Tetragonal K2NbBr2I4 from first principles

This crystal was built from Cs2NbBr2I4 (I4/mmm; itself a constructed crystal) by replacing Cs by K.

r2SCAN: meta-GGA DFT (our DFT code), gave the structure
HSE06: hybrid DFT (our DFT code), at the r2SCAN geometry
PBEsol: plane-wave DFT (our DFT code), relaxed for itself
SevenNet-0: machine-learned potential, relaxed for itself

Computing times, on virtual CPUs of a shared AMD EPYC server
Method | k-points | One run
r2SCAN (our DFT code) | 5×5×5 | 45 s on 1 CPU
r2SCAN (GPAW) | 5×5×5 | not given
PBEsol (our DFT code) | 5×5×5 | 33 s on 1 CPU
HSE06 (our DFT code) | 5×5×5 | 36 s on 8 CPUs
SevenNet-0 | n/a | under 1 s on 1 CPU
PBEsol+DMFT (w2dynamics) | 6×6×6 | not given
One run is the wall time to compute the 9-atom cell from scratch, at fixed geometry with those k-points, plus any analysis of its bands, orbitals and charges, which differs between methods. DMFT's k-points and times are for primitive cells, which can have fewer atoms, and one run covers its bands and all the iterations of its loop.

A machine-learned potential finds that this structure, once disturbed, distorts and gains at least 10 meV per atom. The formation energy's elemental references include the Br2 molecule and the I2 molecule. HSE06 tends to make a metal's bands too wide and its moments too large, so a GGA is often nearer to measurement. The density of states is a broadened average over interpolated bands, and can be 20% or more from the value at the Fermi level itself. A review of the runs doubts the density of states and band gap from HSE06 (our DFT code), as a missing or small moment may come from starting with too little spin, or none.

The crystal is tetragonal (I4/mmm). Its primitive cell in extended XYZ format, in Å:
9
Lattice="-4.1656 4.1656 4.956 4.1656 -4.1656 4.956 4.1656 4.1656 -4.956" pbc="T T T"
Br 0 0 2.509
Br 0 0 7.403
Nb 0 0 0
I 2.005 2.005 0
I 2.16 2.16 4.956
I 2.16 -2.16 4.956
I -2.16 2.16 4.956
K 0 4.166 2.478
K 4.166 0 2.478

At 0 K, PBEsol finds it unstable, with imaginary vibration at the zone centre (down to 27i cm⁻¹).

Method | Formation energy (eV/atom) | Volume per atom (Å³) | Density of states at E_F (states/eV per atom) | Highest phonon at Γ (cm⁻¹)
r2SCAN | −1.324 | 38.22 | 0.77 | n/a
HSE06 | n/a | n/a | 0.45 | n/a
PBEsol | −1.190 | 35.90 | 0.87 | 252
SevenNet-0 | −1.193 | 40.38 | n/a | 231

It has no band gap in r2SCAN, and the states at the Fermi level are mainly Nb d. It has none in HSE06 either. Dynamical mean-field theory (PBEsol+DMFT in w2dynamics; U = 3.1 eV and J = 0.48 eV on Nb d; a static U of 3 eV on Br p and 3 eV on I p) describes the paramagnet at 600 K. Such results depend on U and J, and some true Mott insulators stay metals. The paramagnet is a bad metal, in which d electrons of Nb scatter too strongly to form quasiparticles, so it has no mass enhancement. It has unscreened d moments of up to 1.0 μB.